Relaxed structures: P-6m2 WN(0001) on I-42d CuAlSe2(103)

8 cells of WN(0001) on 1 of CuAlSe2(103), with [1-210] along [010]; the film is strained by +1.6% and −2.0% in the plane and +0.3% along its normal. The learned potential PET-MAD placed the film on the substrate, for up to three pairs of terminations. DFT then relaxed up to 6 Å on each side of the interface, with the rest of the substrate held and the rest of the film rigid, and the same atoms of each slab alone.

The interface (16 Al, 16 Cu, 32 N, 32 Se and 32 W atoms), relaxed in r2SCAN+rVV10:
128
Lattice="5.5753 0 0 -2.7877 10.0129 0 0 0 50.4" pbc="T T F"
Se 4.118 0.871 7.561
Se 1.421 7.025 8.442
Al 2.247 9.253 8.771
Se 1.452 3.224 9.467
Cu 3.148 1.113 9.655
Al 2.392 5.332 9.729
Se -1.408 9.386 10.209
Cu 0.199 7.5 10.459
Se -1.244 5.587 11.019
Al 0.033 3.53 11.329
Se 4.177 1.663 11.766
Al 2.832 9.792 12.137
Se 1.409 7.893 12.527
Cu 2.787 5.924 12.825
Se 1.382 4.021 13.29
Cu 2.788 2.099 13.674
Se 1.394 0.169 14.051
Al 0 8.27 14.44
Se -1.382 6.349 14.823
Al 0 4.428 15.207
Se 4.181 2.516 15.596
Cu 0 0.585 15.973
Se 1.382 8.677 16.356
Cu 2.788 6.756 16.74
Se 1.394 4.825 17.117
Al 2.788 2.914 17.506
Se 1.405 0.992 17.889
Al 0 9.084 18.273
Se -1.394 7.173 18.662
Cu 0 5.242 19.039
Se 4.17 3.321 19.422
Cu 0 1.4 19.806
Se 1.394 9.482 20.183
Al 2.788 7.57 20.572
Se 1.405 5.649 20.955
Al 2.788 3.728 21.339
Se 1.394 1.816 21.728
Cu 0 9.898 22.105
Se -1.405 7.977 22.488
Cu 0 6.056 22.872
Se 4.181 4.125 23.249
Al 0 2.214 23.638
Se 4.193 0.293 24.021
Al 2.788 8.384 24.405
Se 1.394 6.473 24.794
Cu 2.788 4.542 25.171
Se 1.382 2.621 25.554
Cu 2.788 0.7 25.938
Se -1.394 8.782 26.315
Al -0.003 6.873 26.705
Se -1.352 4.925 27.04
Al -0.084 2.905 27.431
Se 4.071 1.142 27.906
Cu 2.624 9.235 28.208
Se 1.382 7.211 28.677
Cu 2.809 5.299 28.869
Se 1.286 3.497 29.39
Se -1.108 9.55 29.691
Al 0.514 8.119 30.84
Al 1.465 1.614 30.877
Cu 1.157 5.43 30.923
Se -1.588 5.785 31.024
Cu 2.562 9.502 30.994
Se 4.106 2.367 31.127
W 4.097 4.113 32.958
W -0.099 6.602 33.024
W 2.696 6.581 33.029
W -0.064 1.582 33.086
W -1.429 9.119 33.072
W 1.318 9.074 33.127
W 2.725 1.614 33.153
W 1.314 4.084 33.176
N -0.104 4.989 34.526
N 2.743 5.011 34.496
N -1.475 7.49 34.506
N 1.306 7.458 34.527
N 1.314 2.427 34.556
N 4.113 2.465 34.629
N -0.073 9.969 34.566
N 2.735 9.968 34.56
W 1.319 4.118 35.922
W 4.098 4.153 35.909
W -0.076 6.634 35.945
W 2.695 6.641 35.944
W -0.086 1.606 35.977
W 2.727 1.61 35.994
W -1.469 9.108 35.953
W 1.325 9.113 35.96
N 1.31 2.466 37.398
N 4.103 2.47 37.423
N -0.073 4.955 37.414
N 2.693 4.958 37.405
N -1.479 7.459 37.407
N 1.31 7.464 37.399
N -0.079 9.956 37.416
N 2.703 9.955 37.417
W -0.08 1.596 38.836
W 2.708 1.596 38.836
W 1.314 4.099 38.836
W 4.102 4.099 38.836
W -0.08 6.602 38.836
W 2.708 6.602 38.836
W -1.474 9.106 38.836
W 1.314 9.106 38.836
N 1.315 2.451 40.206
N 4.103 2.451 40.206
N -0.079 4.954 40.206
N 2.709 4.954 40.206
N -1.472 7.457 40.206
N 1.315 7.457 40.206
N -0.079 9.961 40.206
N 2.709 9.961 40.206
W -0.077 1.638 41.743
W 2.711 1.638 41.743
W 1.317 4.141 41.743
W 4.105 4.141 41.743
W -0.077 6.644 41.743
W 2.711 6.644 41.743
W -1.471 9.147 41.743
W 1.317 9.147 41.743
N 1.318 2.502 42.872
N 4.106 2.502 42.872
N -0.076 5.005 42.872
N 2.712 5.005 42.872
N -1.47 7.508 42.872
N 1.318 7.508 42.872
N -0.076 10.011 42.872
N 2.712 10.011 42.872

The strained slab of P-6m2 WN(0001) alone (32 N and 32 W atoms), relaxed in r2SCAN+rVV10:
64
Lattice="5.5753 0 0 -2.7877 10.0129 0 0 0 23.04" pbc="T T F"
W -0.074 1.587 6.622
W 2.714 1.587 6.622
W 1.32 4.09 6.622
W 4.108 4.09 6.622
W -0.074 6.593 6.622
W 2.714 6.593 6.622
W -1.468 9.097 6.622
W 1.32 9.097 6.622
N 1.322 2.481 8.041
N 4.11 2.481 8.041
N -0.072 4.984 8.041
N 2.716 4.984 8.041
N -1.465 7.487 8.041
N 1.322 7.487 8.041
N -0.072 9.991 8.041
N 2.716 9.991 8.041
W -0.076 1.618 9.457
W 2.712 1.618 9.457
W 1.317 4.121 9.457
W 4.106 4.121 9.457
W -0.076 6.625 9.457
W 2.712 6.625 9.457
W -1.47 9.127 9.457
W 1.318 9.127 9.457
N 1.313 2.453 10.914
N 4.1 2.453 10.914
N -0.081 4.956 10.914
N 2.706 4.956 10.914
N -1.475 7.459 10.914
N 1.313 7.459 10.914
N -0.081 9.962 10.914
N 2.707 9.962 10.914
W -0.08 1.59 12.345
W 2.708 1.59 12.345
W 1.314 4.093 12.345
W 4.101 4.093 12.345
W -0.08 6.597 12.345
W 2.708 6.597 12.345
W -1.474 9.1 12.345
W 1.314 9.1 12.345
N 1.315 2.445 13.716
N 4.102 2.445 13.716
N -0.079 4.948 13.716
N 2.709 4.948 13.716
N -1.473 7.452 13.716
N 1.315 7.452 13.716
N -0.079 9.955 13.716
N 2.709 9.955 13.716
W -0.077 1.632 15.253
W 2.71 1.632 15.253
W 1.317 4.135 15.253
W 4.104 4.135 15.253
W -0.077 6.638 15.253
W 2.71 6.638 15.253
W -1.471 9.142 15.253
W 1.317 9.142 15.253
N 1.318 2.496 16.382
N 4.105 2.496 16.382
N -0.076 4.999 16.382
N 2.711 4.999 16.382
N -1.47 7.502 16.382
N 1.318 7.502 16.382
N -0.076 10.006 16.382
N 2.711 10.006 16.382

The interface (16 Al, 16 Cu, 32 N, 32 Se and 32 W atoms), relaxed in r2SCAN+rVV10:
128
Lattice="5.5753 0 0 -2.7877 10.0129 0 0 0 50.4" pbc="T T F"
Se -1.741 9.312 7.546
Se -1.481 5.567 8.127
Cu 2.582 0.673 8.39
Cu -0.474 7.664 8.7
Se 4.288 1.742 9.41
Al -0.52 3.994 9.434
Al -2.702 9.728 9.634
Se 1.439 7.807 10.113
Cu 3.124 5.856 10.27
Se 1.383 4.074 10.857
Cu 2.736 2.078 11.237
Se 1.383 0.131 11.646
Al 0.034 8.25 11.991
Se -1.393 6.338 12.393
Al 0 4.428 12.787
Se 4.181 2.516 13.177
Cu 0 0.585 13.554
Se 1.382 8.677 13.937
Cu 2.788 6.756 14.32
Se 1.394 4.825 14.697
Al 2.788 2.914 15.087
Se 1.405 0.992 15.47
Al 0 9.084 15.853
Se -1.394 7.173 16.243
Cu 0 5.242 16.62
Se 4.17 3.321 17.003
Cu 0 1.4 17.386
Se 1.394 9.482 17.763
Al 2.788 7.57 18.153
Se 1.405 5.649 18.536
Al 2.788 3.728 18.919
Se 1.394 1.816 19.309
Cu 0 9.898 19.686
Se -1.405 7.977 20.069
Cu 0 6.056 20.452
Se 4.181 4.125 20.829
Al 0 2.214 21.219
Se 4.193 0.293 21.602
Al 2.788 8.384 21.985
Se 1.394 6.473 22.375
Cu 2.788 4.542 22.752
Se 1.382 2.621 23.135
Cu 2.788 0.7 23.518
Se -1.394 8.782 23.895
Al 0 6.87 24.285
Se 4.193 4.949 24.668
Al 0 3.028 25.051
Se 4.181 1.116 25.441
Cu 2.788 9.199 25.818
Se 1.388 7.267 26.236
Cu 2.849 5.4 26.634
Se 1.447 3.447 26.944
Al 2.739 1.465 27.305
Se -1.344 9.519 27.684
Al 0.044 7.598 28.219
Se -1.425 5.773 28.651
Cu 0.163 4.017 28.869
Se 4.308 2.011 29.001
Cu 2.43 9.848 29.309
Se 1.425 7.878 30.174
Al 3.388 6.426 30.902
Se 1.109 4.377 31.116
Al 3.884 1.375 31.205
Se -1.502 9.595 31.19
W 1.192 7.853 33.047
W -0.216 5.34 33.084
W 2.55 5.319 33.111
W -1.593 7.855 33.105
W 2.574 0.341 33.194
W 5.418 0.339 33.16
W 1.196 2.902 33.16
W 3.993 2.834 33.281
N -1.611 6.216 34.533
N 1.178 6.268 34.516
N 3.991 1.169 34.637
N 2.55 3.742 34.64
N -0.151 3.763 34.627
N -0.181 8.698 34.593
N 2.581 8.706 34.591
N 1.2 1.225 34.654
W 2.588 0.349 36.033
W 5.381 0.346 36.029
W 1.2 2.879 36.042
W 3.983 2.857 36.007
W -0.181 5.408 35.987
W 2.553 5.4 35.996
W 1.203 7.835 35.986
W -1.591 7.864 36.001
N 1.193 1.2 37.47
N 3.981 1.205 37.455
N -0.213 3.713 37.465
N 2.601 3.714 37.467
N -1.597 6.21 37.461
N 1.189 6.2 37.492
N -0.195 8.7 37.478
N 2.581 8.705 37.471
W 2.594 0.34 38.895
W 5.382 0.34 38.895
W 1.2 2.844 38.895
W 3.988 2.844 38.895
W -0.193 5.347 38.895
W 2.594 5.347 38.895
W -1.587 7.85 38.895
W 1.2 7.85 38.895
N 1.202 1.195 40.266
N 3.989 1.195 40.266
N -0.192 3.699 40.266
N 2.595 3.699 40.266
N -1.586 6.202 40.266
N 1.202 6.202 40.266
N -0.192 8.705 40.266
N 2.595 8.705 40.266
W 2.597 0.382 41.803
W 5.385 0.382 41.803
W 1.203 2.885 41.803
W 3.991 2.885 41.803
W -0.19 5.388 41.803
W 2.597 5.388 41.803
W -1.584 7.892 41.803
W 1.203 7.892 41.803
N 1.204 1.246 42.932
N 3.992 1.246 42.932
N -0.189 3.749 42.932
N 2.598 3.749 42.932
N -1.583 6.253 42.932
N 1.204 6.253 42.932
N -0.189 8.756 42.932
N 2.598 8.756 42.932

The interface (16 Al, 16 Cu, 32 N, 32 Se and 32 W atoms), relaxed in r2SCAN+rVV10:
128
Lattice="5.5753 0 0 -2.7877 10.0129 0 0 0 50.4" pbc="T T F"
Se -1.741 9.312 7.616
Se -1.481 5.567 8.197
Cu 2.582 0.673 8.46
Cu -0.474 7.664 8.77
Se 4.288 1.742 9.48
Al -0.52 3.994 9.504
Al -2.702 9.728 9.704
Se 1.439 7.807 10.183
Cu 3.124 5.856 10.34
Se 1.383 4.074 10.927
Cu 2.736 2.078 11.306
Se 1.383 0.131 11.715
Al 0.034 8.25 12.061
Se -1.393 6.338 12.463
Al 0 4.428 12.857
Se 4.181 2.516 13.246
Cu 0 0.585 13.623
Se 1.382 8.677 14.007
Cu 2.788 6.756 14.39
Se 1.394 4.825 14.767
Al 2.788 2.914 15.156
Se 1.405 0.992 15.54
Al 0 9.084 15.923
Se -1.394 7.173 16.312
Cu 0 5.242 16.689
Se 4.17 3.321 17.073
Cu 0 1.4 17.456
Se 1.394 9.482 17.833
Al 2.788 7.57 18.223
Se 1.405 5.649 18.606
Al 2.788 3.728 18.989
Se 1.394 1.816 19.378
Cu 0 9.898 19.756
Se -1.405 7.977 20.139
Cu 0 6.056 20.522
Se 4.181 4.125 20.899
Al 0 2.214 21.288
Se 4.193 0.293 21.672
Al 2.788 8.384 22.055
Se 1.394 6.473 22.444
Cu 2.788 4.542 22.822
Se 1.382 2.621 23.205
Cu 2.788 0.7 23.588
Se -1.394 8.782 23.965
Al 0 6.87 24.354
Se 4.193 4.949 24.738
Al 0 3.028 25.121
Se 4.181 1.116 25.511
Cu 2.788 9.199 25.887
Se 1.383 7.292 26.265
Cu 2.888 5.437 26.694
Se 1.421 3.469 26.957
Al 2.793 1.542 27.446
Se -1.369 9.614 27.803
Al 0.012 7.615 28.26
Se -1.512 5.874 28.661
Cu -0.156 3.966 28.756
Se 4.154 2.032 29.384
Cu 2.531 9.967 29.581
Se 1.632 4.485 30.235
Se 1.343 8.039 30.156
Se 1.424 0.35 31.148
Al 2.468 2.531 31.162
Al 2.234 6.309 31.758
N 1.026 0.412 32.987
N -0.402 2.923 33.029
N 2.412 2.899 33.001
N 1.016 5.493 33.018
N 3.694 5.495 32.952
N 2.395 7.849 33.023
N 3.779 0.419 33.061
N -0.396 7.934 33.125
W -0.412 4.59 34.122
W 0.985 2.091 34.229
W 3.81 2.06 34.242
W 2.382 4.569 34.245
W 2.379 9.568 34.179
W -1.776 7.084 34.291
W 0.977 7.099 34.307
W -0.37 9.566 34.267
N 0.99 0.404 35.641
N 3.805 0.4 35.699
N -0.399 2.93 35.678
N 2.396 2.891 35.668
N 0.977 5.401 35.673
N 3.79 5.394 35.652
N 2.395 7.924 35.707
N -0.398 7.922 35.756
W 0.998 2.063 37.096
W 3.792 2.07 37.108
W -0.398 4.577 37.087
W 2.395 4.579 37.099
W -1.796 7.061 37.127
W 1.008 7.067 37.132
W -0.399 9.599 37.118
W 2.408 9.593 37.098
N 1.004 0.427 38.533
N 3.792 0.427 38.533
N -0.39 2.93 38.533
N 2.398 2.93 38.533
N 1.004 5.433 38.533
N 3.792 5.433 38.533
N -0.39 7.936 38.533
N 2.398 7.936 38.533
W 1.008 2.084 39.984
W 3.795 2.084 39.984
W -0.386 4.587 39.984
W 2.402 4.587 39.984
W -1.78 7.09 39.984
W 1.008 7.09 39.984
W -0.386 9.594 39.984
W 2.402 9.594 39.984
N 1.007 0.428 41.362
N 3.795 0.428 41.362
N -0.387 2.931 41.362
N 2.401 2.931 41.362
N 1.007 5.434 41.362
N 3.795 5.434 41.362
N -0.387 7.937 41.362
N 2.401 7.937 41.362
W 1.006 2.07 42.79
W 3.794 2.07 42.79
W -0.388 4.574 42.79
W 2.4 4.574 42.79
W -1.781 7.077 42.79
W 1.006 7.077 42.79
W -0.388 9.58 42.79
W 2.4 9.58 42.79

The strained slab of P-6m2 WN(0001) alone (32 N and 32 W atoms), relaxed in r2SCAN+rVV10:
64
Lattice="5.5753 0 0 -2.7877 10.0129 0 0 0 23.04" pbc="T T F"
N 0.986 0.427 6.653
N 3.774 0.427 6.653
N -0.408 2.93 6.653
N 2.38 2.93 6.653
N 0.986 5.434 6.653
N 3.774 5.434 6.653
N -0.408 7.937 6.653
N 2.38 7.937 6.653
W 0.991 2.063 7.776
W 3.778 2.063 7.776
W -0.403 4.566 7.776
W 2.385 4.566 7.776
W -1.797 7.069 7.776
W 0.991 7.069 7.776
W -0.403 9.572 7.776
W 2.384 9.572 7.776
N 0.989 0.38 9.301
N 3.777 0.38 9.301
N -0.405 2.883 9.301
N 2.383 2.883 9.301
N 0.989 5.386 9.301
N 3.777 5.386 9.301
N -0.405 7.89 9.301
N 2.383 7.89 9.301
W 0.987 2.046 10.69
W 3.774 2.046 10.69
W -0.407 4.549 10.69
W 2.381 4.549 10.691
W -1.801 7.052 10.69
W 0.987 7.052 10.69
W -0.407 9.556 10.69
W 2.381 9.556 10.69
N 0.983 0.405 12.124
N 3.771 0.405 12.124
N -0.41 2.908 12.124
N 2.377 2.908 12.124
N 0.983 5.411 12.124
N 3.771 5.411 12.124
N -0.41 7.915 12.124
N 2.377 7.915 12.124
W 0.987 2.062 13.575
W 3.775 2.062 13.575
W -0.407 4.565 13.575
W 2.381 4.565 13.575
W -1.8 7.069 13.575
W 0.987 7.069 13.575
W -0.407 9.572 13.575
W 2.381 9.572 13.575
N 0.987 0.406 14.953
N 3.774 0.406 14.953
N -0.407 2.909 14.953
N 2.381 2.909 14.953
N 0.987 5.412 14.953
N 3.774 5.412 14.953
N -0.407 7.915 14.953
N 2.38 7.915 14.953
W 0.986 2.048 16.381
W 3.773 2.048 16.381
W -0.408 4.552 16.381
W 2.379 4.552 16.381
W -1.802 7.055 16.381
W 0.986 7.055 16.381
W -0.408 9.558 16.381
W 2.379 9.558 16.381
